Relaxed crystal structures

LiNb3O8 (P21/c), relaxed in HSE06:
{"group": "P2_1/c", "cell": {"a": 7.485, "b": 5.016, "c": 15.319, "beta": 107.23}, "sites": [["Li", "4e", 0.234, 0.2416, 0.0771], ["Nb", "4e", 0.0176, 0.739, 0.165], ["Nb", "4e", 0.2522, 0.7428, 0.4251], ["Nb", "4e", 0.4925, 0.2305, 0.3315], ["O", "4e", -0.0023, 0.0585, 0.099], ["O", "4e", 0.0835, 0.5866, 0.7833], ["O", "4e", 0.1476, 0.0629, 0.4497], ["O", "4e", 0.235, 0.6002, 0.1547], ["O", "4e", 0.2814, 0.0835, 0.8455], ["O", "4e", 0.3518, 0.6061, 0.5388], ["O", "4e", 0.4167, 0.0662, 0.219], ["O", "4e", 0.4601, 0.5786, 0.8988]]}

NaNb3O8 (P21/c), relaxed in HSE06:
{"group": "P2_1/c", "cell": {"a": 7.629, "b": 5.136, "c": 15.665, "beta": 107.34}, "sites": [["Na", "4e", 0.2233, 0.237, 0.0737], ["Nb", "4e", 0.0124, 0.7273, 0.1668], ["Nb", "4e", 0.2611, 0.732, 0.4213], ["Nb", "4e", 0.4951, 0.2232, 0.3301], ["O", "4e", -0.0256, 0.0314, 0.0977], ["O", "4e", 0.0763, 0.5966, 0.7803], ["O", "4e", 0.1446, 0.0367, 0.4413], ["O", "4e", 0.2332, 0.6235, 0.1565], ["O", "4e", 0.2908, 0.0908, 0.8434], ["O", "4e", 0.3637, 0.6317, 0.5356], ["O", "4e", 0.4226, 0.062, 0.2208], ["O", "4e", 0.4577, 0.583, 0.893]]}

KNb3O8 (P21/c), relaxed in HSE06:
{"group": "P2_1/c", "cell": {"a": 7.847, "b": 5.25, "c": 16.281, "beta": 106.48}, "sites": [["K", "4e", 0.2026, 0.2366, 0.0669], ["Nb", "4e", 0.0119, 0.7211, 0.1695], ["Nb", "4e", 0.2738, 0.7235, 0.4192], ["Nb", "4e", 0.4998, 0.221, 0.3287], ["O", "4e", -0.0579, -0.0011, 0.0957], ["O", "4e", 0.0592, 0.5881, 0.7716], ["O", "4e", 0.1318, 0.0034, 0.4279], ["O", "4e", 0.233, 0.6591, 0.1575], ["O", "4e", 0.3126, 0.0803, 0.8429], ["O", "4e", 0.3726, 0.6575, 0.5297], ["O", "4e", 0.4281, 0.068, 0.2254], ["O", "4e", 0.4523, 0.5771, 0.8875]]}

KNb3O8 (P21/c), relaxed in HSEsol:
{"group": "P2_1/c", "cell": {"a": 7.761, "b": 5.216, "c": 15.974, "beta": 107.54}, "sites": [["K", "4e", 0.2037, 0.2317, 0.0687], ["Nb", "4e", 0.0095, 0.7163, 0.1687], ["Nb", "4e", 0.2728, 0.7228, 0.4185], ["Nb", "4e", 0.4992, 0.2231, 0.3293], ["O", "4e", -0.0559, -0.0019, 0.0946], ["O", "4e", 0.0677, 0.6001, 0.776], ["O", "4e", 0.1345, 0.0026, 0.4322], ["O", "4e", 0.2317, 0.654, 0.1568], ["O", "4e", 0.3014, 0.0886, 0.8402], ["O", "4e", 0.3777, 0.6544, 0.5326], ["O", "4e", 0.431, 0.0611, 0.2238], ["O", "4e", 0.4529, 0.5823, 0.8876]]}

NaTa3O8 (P21/c), relaxed in HSE06:
{"group": "P2_1/c", "cell": {"a": 7.601, "b": 5.16, "c": 15.578, "beta": 107.55}, "sites": [["Na", "4e", 0.2249, 0.237, 0.0745], ["Ta", "4e", 0.0036, 0.7271, 0.1646], ["Ta", "4e", 0.2605, 0.731, 0.4186], ["Ta", "4e", 0.5051, 0.2307, 0.3324], ["O", "4e", -0.0239, 0.0351, 0.0969], ["O", "4e", 0.0795, 0.6015, 0.7823], ["O", "4e", 0.1453, 0.0369, 0.443], ["O", "4e", 0.2304, 0.6241, 0.1556], ["O", "4e", 0.2847, 0.0959, 0.8439], ["O", "4e", 0.3663, 0.6332, 0.537], ["O", "4e", 0.4281, 0.0568, 0.2208], ["O", "4e", 0.4571, 0.5839, 0.8924]]}

KNb3O8 (P21/m), relaxed in HSE06:
{"group": "P2_1/m", "cell": {"a": 9.02, "b": 3.791, "c": 10.921, "beta": 93.51}, "sites": [["K", "2e", 0.2195, 0.25, 0.0562], ["Nb", "2e", 0.7478, 0.25, 0.487], ["Nb", "2e", 0.0782, 0.25, 0.7279], ["Nb", "2e", 0.4556, 0.25, 0.7296], ["O", "2e", 0.2542, 0.25, 0.5655], ["O", "2e", 0.2726, 0.25, 0.8138], ["O", "2e", 0.5869, 0.25, 0.8519], ["O", "2e", 0.9727, 0.25, 0.856], ["O", "2e", 0.58, 0.25, 0.3218], ["O", "2e", 0.8945, 0.25, 0.3226], ["O", "2e", 0.6011, 0.25, 0.5908], ["O", "2e", 0.909, 0.25, 0.593]]}
